Crystal record: In2BrCl (Pmmm)

This crystal was modelled from TlAt (Fm-3m; itself a constructed crystal) by replacing Tl by In, then replacing At by Br, then making a 3 + 3 superlattice of Br and Cl (110) planes.

Method
Our DFT code relaxed the cell in PBEsol, with our DFT code's soft PAW datasets, plane waves to 420 eV, Gaussian smearing of 0.02 eV. That geometry also served for r2SCAN (VASP). A copy was also relaxed with the hybrid HSE06 (our DFT code) and the machine-learned potential PET-OMat-S.

Computing times, on virtual CPUs of a shared AMD EPYC server
Method | k-points | One run
PBEsol (our DFT code) | 5×4×2 | 35 s on 1 CPU
r2SCAN (VASP) | 5×4×2 | not given
HISS (our DFT code) | 4×3×2 | 78 s on 2 CPUs
HSE06 (our DFT code) | 4×3×2 | 72 s on 2 CPUs
HSE06 (VASP) | 3×2×1 | not given
PET-OMat-S | n/a | under 1 s on 1 CPU
One run is the wall time to compute the 12-atom cell from scratch, at fixed geometry with those k-points, plus any analysis of its bands, orbitals and charges, which differs between methods. Semilocal runs correct the energies, forces and stresses of HISS (our DFT code) and HSE06 (our DFT code) for a coarse k-mesh, and a single run's time leaves them out.

A machine-learned potential finds that this structure, once disturbed, distorts and gains at least 22 meV per atom. The formation energy's elemental references include the Br2 molecule. The HSE06 k-mesh is coarse, which can put its gap about 0.05 eV off.

Structure
Orthorhombic, Pmmm (No. 47), with a = 4.502 Å, b = 6.414 Å, c = 13.534 Å
In 2q (0, 0, 0.1580), 1c (0, 0, 1/2), 1f (1/2, 1/2, 0), 2t (1/2, 1/2, 0.3245)
Cl 2r (0, 1/2, 0.1619), 1b (1/2, 0, 0)
Br 1g (0, 1/2, 1/2), 2s (1/2, 0, 0.3289)

Properties
Band gap (eV): PBEsol gives 0.85, HSE06 gives 1.98, r2SCAN gives 1.15
Formation energy (eV/atom): PBEsol gives −0.714, HSE06 gives −0.776, PET-OMat-S gives −0.867
Volume per atom (Å³): PBEsol gives 32.57, HSE06 gives 35.71, PET-OMat-S gives 35.72

In PBEsol the gap is nearly direct in this ordered cell; the valence edge is mainly In s and Br p; the conduction edge is mainly In p.

Stability
At 0 K, PBEsol finds it unstable, with imaginary vibration at the zone centre (down to 69i cm⁻¹).